Relaxed structures: I41/amd ScPO4(100) on P63/mmc WSe2(0001)

1 cell of ScPO4(100) on 4 of WSe2(0001), with [001] along [1-100]; the film is strained by +0.5% and −1.4% in the plane and +0.8% along its normal. The learned potential PET-MAD placed the film on the substrate, for up to three pairs of terminations. DFT then relaxed up to 6 Å on each side of the interface, with the rest of the substrate held and the rest of the film rigid, and the same atoms of each slab alone.

The interface (48 O, 12 P, 12 Sc, 32 Se and 16 W atoms), relaxed in r2SCAN+rVV10:
120
Lattice="0 5.7146 0 -6.5986 0 0 0 0 57.6" pbc="T T F"
Se -4.942 0.946 6.546
Se -1.643 0.946 6.546
Se -6.592 3.803 6.546
Se -3.293 3.803 6.546
W -6.595 1.898 8.209
W -3.296 1.898 8.209
W -4.945 4.755 8.209
W -1.646 4.755 8.209
Se -4.945 0.945 9.87
Se -1.646 0.945 9.87
Se -6.595 3.803 9.87
Se -3.296 3.803 9.87
Se -3.299 1.905 13.186
Se 0 1.905 13.186
Se -4.949 4.762 13.186
Se -1.65 4.762 13.186
W -4.949 0.952 14.852
W -1.65 0.952 14.852
W -3.299 3.81 14.852
W 0 3.81 14.852
Se -3.299 1.905 16.518
Se 0 1.905 16.518
Se -4.949 4.762 16.518
Se -1.65 4.762 16.518
Se -4.949 0.952 19.727
Se -1.65 0.952 19.727
Se -3.299 3.81 19.727
Se 0 3.81 19.727
W -3.299 1.905 21.394
W 0 1.905 21.394
W -4.949 4.762 21.394
W -1.65 4.762 21.394
Se -4.949 0.952 23.06
Se -1.65 0.952 23.06
Se -3.299 3.81 23.06
Se 0 3.81 23.06
Se -4.949 2.799 26.329
Se -1.652 2.799 26.329
Se -3.3 5.662 26.335
Se -0.001 5.657 26.332
W -0.001 1.849 27.995
W -3.3 1.852 28.001
W -4.95 4.701 27.991
W -1.651 4.701 27.991
Se -4.957 2.803 29.652
Se -1.644 2.803 29.652
Se -0.001 5.646 29.659
Se -3.3 5.652 29.666
O -0.004 1.746 32.224
O -3.302 2.406 32.233
O -4.475 0.353 33.306
O -2.13 0.353 33.309
P -3.303 1.365 33.328
P -0.003 2.785 33.323
O -5.43 3.797 33.298
O -1.176 3.796 33.3
Sc -3.303 4.154 33.45
Sc -0.003 5.712 33.435
O 0 1.885 34.596
O -3.305 2.263 34.602
O -3.302 4.665 35.501
O -0.005 5.192 35.498
O -4.496 0.885 36.696
O -2.111 0.893 36.691
Sc -0.003 1.37 36.684
Sc -3.303 2.771 36.687
O -1.195 3.248 36.689
O -5.409 3.256 36.694
P -0.006 4.217 36.688
P -3.3 5.64 36.691
O -3.288 4.675 37.877
O -0.017 5.18 37.877
O -6.586 1.815 38.807
O -3.32 2.323 38.807
O -4.485 0.382 39.997
O -2.107 0.395 39.994
P -3.302 1.356 39.996
P -0.006 2.783 39.995
O -1.201 3.745 39.994
O -5.422 3.757 39.997
Sc -3.308 4.212 39.995
Sc -0.004 5.639 39.996
O -6.588 1.817 41.184
O -3.317 2.323 41.184
O -3.287 4.673 42.113
O -0.021 5.18 42.113
O -4.5 0.887 43.301
O -2.122 0.9 43.303
Sc -0.008 1.355 43.302
Sc -3.303 2.782 43.303
O -1.185 3.239 43.303
O -5.406 3.252 43.3
P -0.003 4.213 43.302
P -3.305 5.64 43.301
O -3.288 4.675 44.491
O -0.017 5.18 44.49
O -6.586 1.815 45.42
O -3.32 2.323 45.42
O -4.494 0.391 46.609
O -2.112 0.4 46.601
P -3.307 1.359 46.605
P -0.002 2.78 46.604
O -5.413 3.748 46.608
O -1.197 3.739 46.601
Sc -3.303 4.231 46.618
Sc -0.005 5.622 46.617
O -0.005 1.809 47.796
O -3.303 2.331 47.796
O -3.297 4.737 48.707
O -0.011 5.113 48.707
Sc -0.004 1.277 49.835
Sc -3.303 2.856 49.836
O -4.475 0.93 50.006
O -2.133 0.933 50.011
O -5.431 3.207 50.007
O -1.175 3.204 50.012
P -0.004 4.221 49.993
P -3.303 5.63 49.992
O -3.305 4.586 51.084
O -0.004 5.267 51.084

The strained slab of I41/amd ScPO4(100) alone (48 O, 12 P and 12 Sc atoms), relaxed in r2SCAN+rVV10:
72
Lattice="0 5.7146 0 -6.5986 0 0 0 0 32" pbc="T T F"
O -0.004 1.702 6.562
O -3.302 2.38 6.562
O -4.473 0.319 7.64
O -2.132 0.32 7.643
O -5.432 3.763 7.64
O -1.174 3.762 7.643
P -3.303 1.336 7.657
P -0.003 2.746 7.656
Sc -3.303 4.112 7.804
Sc -0.003 5.684 7.805
O 0 1.854 8.94
O -3.306 2.228 8.94
O -3.302 4.634 9.853
O -0.005 5.163 9.853
O -4.496 0.856 11.045
O -2.111 0.864 11.04
Sc -0.003 1.343 11.036
Sc -3.304 2.74 11.037
O -5.409 3.227 11.046
O -1.196 3.219 11.041
P -0.006 4.187 11.042
P -3.301 5.61 11.042
O -3.289 4.646 12.229
O -0.018 5.152 12.229
O -6.587 1.787 13.158
O -3.321 2.294 13.159
O -4.485 0.353 14.348
O -2.107 0.366 14.346
P -3.302 1.328 14.347
P -0.006 2.755 14.346
O -5.422 3.729 14.349
O -1.201 3.716 14.346
Sc -3.308 4.184 14.347
Sc -0.004 5.611 14.348
O -6.588 1.789 15.536
O -3.317 2.295 15.536
O -3.287 4.644 16.465
O -0.021 5.152 16.465
O -4.501 0.859 17.652
O -2.123 0.872 17.655
Sc -0.009 1.327 17.654
Sc -3.303 2.753 17.654
O -5.406 3.224 17.652
O -1.186 3.211 17.655
P -0.003 4.185 17.654
P -3.305 5.612 17.653
O -3.289 4.646 18.842
O -0.018 5.152 18.842
O -6.587 1.787 19.771
O -3.321 2.294 19.772
O -4.495 0.363 20.96
O -2.112 0.372 20.952
P -3.307 1.331 20.957
P -0.003 2.751 20.956
O -5.414 3.719 20.96
O -1.197 3.711 20.953
Sc -3.303 4.202 20.969
Sc -0.005 5.594 20.969
O -0.005 1.781 22.148
O -3.304 2.303 22.148
O -3.297 4.709 23.059
O -0.011 5.084 23.059
Sc -0.005 1.248 24.187
Sc -3.303 2.827 24.188
P -0.005 4.193 24.345
P -3.303 5.601 24.344
O -4.475 0.902 24.357
O -2.133 0.904 24.362
O -5.431 3.179 24.359
O -1.175 3.176 24.364
O -3.305 4.558 25.436
O -0.004 5.238 25.436
